Relaxed structures from a DFT study of these cases:
- the reaction Sn* + F* + H2(g) → SnH* + HF(g) at a top Sn atom (originally bonded to 6 F) on SnF4(001)
- the reaction SnH* + 3 F* → Sn vacancy + SnHF3(g) at a top Sn atom (originally bonded to 6 F) on SnF4(001)
- the reaction Sn* + 4 F* → Sn vacancy + SnF4(g) at a top Sn atom (originally bonded to 6 F) on SnF4(001)
- the reaction Sn* + 4 F* + H2(g) → Sn vacancy + SnHF3(g) + HF(g) at a top Sn atom (originally bonded to 6 F) on SnF4(001)
- the etch reaction SnF4(s) + H2(g) → SnHF3(g) + HF(g) of bulk SnF4 (I4/mmm)
- the reaction Sn* + F* + SiH4(g) → SnH* + SiH3F(g) at a top Sn atom (originally bonded to 6 F) on SnF4(001)
- the reaction Sn* + 4 F* + SiH4(g) → Sn vacancy + SnHF3(g) + SiH3F(g) at a top Sn atom (originally bonded to 6 F) on SnF4(001)
- a top Sn atom (originally bonded to 6 F) carrying 1 H (the surface has 1 F fewer) on SnF4(001)

They can include metastable forms and reference structures, such as a clean host or a free molecule. Learned potentials proposed many of the starting structures, and made any amorphous part.

A slab (F119HSn30), relaxed in r2SCAN+rVV10 with the first 40 atoms held:
150
Lattice="12.8433 0 0 0.0001 12.8432 0 0 0 30" pbc="T T F"
F 6.421 -0.001 6
F 2.568 1.284 6
F 11.558 2.568 6
F 7.705 3.852 6
F 3.853 5.136 6
F 0 6.421 6
F 8.99 7.705 6
F 5.137 8.99 6
F 1.284 10.274 6
F 10.274 11.558 6
Sn 6.421 -0.001 7.871
F 4.495 0.642 7.851
F 10.916 0.641 7.852
Sn 2.568 1.284 7.872
F 0.641 1.926 7.852
F 7.064 1.926 7.851
Sn 11.558 2.568 7.872
F 3.21 3.21 7.852
F 9.632 3.211 7.852
Sn 7.705 3.852 7.872
F 5.779 4.495 7.852
F 12.201 4.494 7.852
Sn 3.852 5.137 7.872
F 1.926 5.779 7.852
F 8.348 5.779 7.852
Sn -0.001 6.421 7.871
F 4.495 7.063 7.851
F 10.916 7.063 7.852
Sn 8.99 7.705 7.872
F 0.642 8.347 7.852
F 7.063 8.348 7.852
Sn 5.137 8.989 7.872
F 3.21 9.632 7.852
F 9.633 9.632 7.852
Sn 1.284 10.274 7.872
F 5.779 10.916 7.852
F 12.201 10.916 7.852
Sn 10.274 11.558 7.872
F 1.927 12.2 7.852
F 8.348 12.2 7.852
F 0 -0.001 9.81
F 6.421 0 9.761
F 2.57 1.283 9.761
F 8.982 1.28 9.824
F 5.14 2.56 9.824
F 11.556 2.568 9.761
F 1.283 3.852 9.809
F 7.705 3.85 9.761
F 3.852 5.135 9.761
F 10.274 5.138 9.81
F 0 6.421 9.761
F 6.421 6.421 9.81
F 2.569 7.705 9.81
F 8.99 7.708 9.761
F 5.138 8.992 9.761
F 11.559 8.991 9.81
F 1.286 10.274 9.761
F 7.702 10.282 9.824
F 3.861 11.562 9.824
F 10.272 11.559 9.761
Sn -0.001 0 11.7
F 4.507 0.638 11.729
F 10.916 0.64 11.7
Sn 8.99 1.285 11.714
F 0.636 1.928 11.698
F 7.059 1.915 11.73
Sn 5.136 2.568 11.714
F 3.208 3.208 11.7
F 9.629 3.213 11.7
Sn 1.283 3.853 11.699
F 5.781 4.495 11.7
F 12.2 4.497 11.699
Sn 10.274 5.138 11.7
F 1.925 5.779 11.699
F 8.35 5.784 11.698
Sn 6.421 6.421 11.7
F 4.493 7.058 11.699
F 10.918 7.064 11.699
Sn 2.569 7.705 11.7
F 0.642 8.346 11.698
F 7.062 8.347 11.7
Sn 11.56 8.99 11.7
F 3.213 9.629 11.7
F 9.635 9.635 11.701
Sn 7.707 10.274 11.714
F 5.783 10.927 11.729
F 12.207 10.915 11.698
Sn 3.853 11.558 11.714
F 1.926 12.202 11.7
F 8.336 12.205 11.73
F 0 0 13.59
F 2.547 1.288 13.631
F 9.009 1.295 13.603
F 5.126 2.587 13.603
F 11.556 2.577 13.636
F 1.28 3.856 13.59
F 7.709 3.875 13.632
F 3.845 5.135 13.636
F 10.278 5.141 13.59
F -0.001 6.422 13.643
F 6.422 6.421 13.59
F 2.564 7.701 13.59
F 8.998 7.707 13.637
F 5.134 8.967 13.632
F 11.563 8.986 13.59
F 1.285 10.266 13.637
F 7.716 10.255 13.603
F 3.834 11.547 13.603
F 10.297 11.555 13.631
F 6.42 0 13.786
Sn 2.548 1.284 15.522
F 0.627 1.931 15.55
Sn 11.549 2.575 15.525
Sn 7.705 3.873 15.523
Sn 3.845 5.127 15.526
Sn -0.001 6.421 15.532
Sn 8.997 7.715 15.526
Sn 5.137 8.97 15.522
F 3.21 9.611 15.55
Sn 1.294 10.268 15.526
Sn 10.294 11.559 15.522
F 10.928 0.645 15.551
F 4.455 0.654 15.577
F 7.076 1.965 15.575
F 3.188 3.211 15.551
F 9.632 3.232 15.552
F 5.776 4.506 15.552
F 12.207 4.495 15.557
F 1.926 5.786 15.557
F 8.352 5.793 15.554
F 4.491 7.048 15.551
F 10.916 7.058 15.557
F 0.637 8.348 15.559
F 7.066 8.337 15.551
F 9.655 9.631 15.55
F 5.767 10.877 15.576
F 12.215 10.913 15.553
F 1.915 12.198 15.55
F 8.387 12.188 15.573
Sn 6.421 -0.001 15.672
H 6.422 0 17.345
F 2.534 1.29 17.399
F 11.537 2.569 17.399
F 7.709 3.883 17.4
F 3.852 5.115 17.399
F 12.841 6.421 17.405
F 8.99 7.728 17.4
F 5.131 8.957 17.399
F 1.307 10.275 17.399
F 10.303 11.555 17.399

A slab (F119HSn30), relaxed in r2SCAN+rVV10 with the first 40 atoms held:
150
Lattice="12.8433 0 0 0.0001 12.8432 0 0 0 30" pbc="T T F"
F 6.421 -0.001 6
F 2.568 1.284 6
F 11.558 2.568 6
F 7.705 3.852 6
F 3.853 5.136 6
F 0 6.421 6
F 8.99 7.705 6
F 5.137 8.99 6
F 1.284 10.274 6
F 10.274 11.558 6
Sn 6.421 -0.001 7.871
F 4.495 0.642 7.851
F 10.916 0.641 7.852
Sn 2.568 1.284 7.872
F 0.641 1.926 7.852
F 7.064 1.926 7.851
Sn 11.558 2.568 7.872
F 3.21 3.21 7.852
F 9.632 3.211 7.852
Sn 7.705 3.852 7.872
F 5.779 4.495 7.852
F 12.201 4.494 7.852
Sn 3.852 5.137 7.872
F 1.926 5.779 7.852
F 8.348 5.779 7.852
Sn -0.001 6.421 7.871
F 4.495 7.063 7.851
F 10.916 7.063 7.852
Sn 8.99 7.705 7.872
F 0.642 8.347 7.852
F 7.063 8.348 7.852
Sn 5.137 8.989 7.872
F 3.21 9.632 7.852
F 9.633 9.632 7.852
Sn 1.284 10.274 7.872
F 5.779 10.916 7.852
F 12.201 10.916 7.852
Sn 10.274 11.558 7.872
F 1.927 12.2 7.852
F 8.348 12.2 7.852
F -0.001 0 9.823
F 6.421 0 9.759
F 2.575 1.279 9.762
F 8.99 1.286 9.808
F 5.135 2.568 9.808
F 11.554 2.566 9.761
F 1.287 3.846 9.816
F 7.701 3.845 9.762
F 3.855 5.132 9.761
F 10.268 5.134 9.817
F -0.001 6.421 9.761
F 6.422 6.421 9.823
F 2.575 7.708 9.816
F 8.987 7.71 9.761
F 5.142 8.997 9.762
F 11.556 8.997 9.816
F 1.288 10.277 9.761
F 7.708 10.274 9.808
F 3.853 11.556 9.808
F 10.267 11.563 9.762
Sn 0 0 11.713
F 4.538 0.625 11.717
F 10.91 0.637 11.709
Sn 8.997 1.292 11.697
F 0.637 1.926 11.704
F 7.047 1.883 11.717
Sn 5.13 2.576 11.697
F 3.206 3.197 11.708
F 9.619 3.215 11.708
Sn 1.278 3.852 11.707
F 5.785 4.489 11.708
F 12.195 4.491 11.694
Sn 10.273 5.143 11.707
F 1.93 5.774 11.694
F 8.347 5.783 11.704
Sn 6.421 6.422 11.713
F 4.495 7.059 11.704
F 10.913 7.069 11.693
Sn 2.569 7.7 11.707
F 0.647 8.351 11.694
F 7.059 8.354 11.709
Sn 11.564 8.991 11.707
F 3.224 9.628 11.708
F 9.637 9.646 11.708
Sn 7.713 10.268 11.697
F 12.205 10.917 11.704
F 5.796 10.959 11.717
Sn 3.846 11.552 11.697
F 1.932 12.206 11.709
F 8.304 12.218 11.717
F 0 0 13.598
F 8.921 1.253 13.587
F 5.168 2.5 13.587
F 11.518 2.565 13.644
F 1.274 3.855 13.593
F 3.858 5.096 13.644
F 10.277 5.147 13.593
F -0.001 6.422 13.63
F 6.422 6.421 13.598
F 2.566 7.695 13.593
F 8.987 7.746 13.644
F 11.569 8.988 13.593
F 1.324 10.277 13.643
F 7.675 10.343 13.587
F 3.922 11.59 13.586
F 2.57 1.28 13.667
F 7.7 3.85 13.668
F 5.141 8.992 13.666
F 10.271 11.564 13.668
H 6.424 0.002 13.804
Sn 6.421 0 15.467
F 0.626 1.936 15.51
Sn 11.551 2.574 15.538
F 12.2 4.498 15.534
Sn 3.846 5.129 15.538
F 1.923 5.777 15.533
F 8.356 5.796 15.509
Sn -0.001 6.421 15.522
F 4.486 7.047 15.51
F 10.92 7.066 15.535
Sn 8.996 7.714 15.538
F 0.646 8.344 15.534
Sn 1.292 10.268 15.538
F 12.217 10.907 15.507
F 10.923 0.648 15.561
F 4.448 0.658 15.634
Sn 2.55 1.283 15.563
F 7.08 1.973 15.64
F 3.199 3.211 15.565
F 9.632 3.222 15.565
Sn 7.705 3.871 15.565
F 5.772 4.499 15.562
F 7.07 8.343 15.559
Sn 5.138 8.972 15.563
F 3.212 9.623 15.564
F 9.643 9.633 15.566
F 5.766 10.87 15.632
Sn 10.293 11.559 15.564
F 1.922 12.194 15.56
F 8.395 12.187 15.638
F 6.418 -0.001 17.335
F 2.448 1.314 17.432
F 11.573 2.586 17.409
F 7.736 3.977 17.434
F 3.834 5.153 17.409
F -0.001 6.421 17.393
F 9.007 7.689 17.409
F 5.109 8.869 17.432
F 1.265 10.256 17.408
F 10.398 11.529 17.433
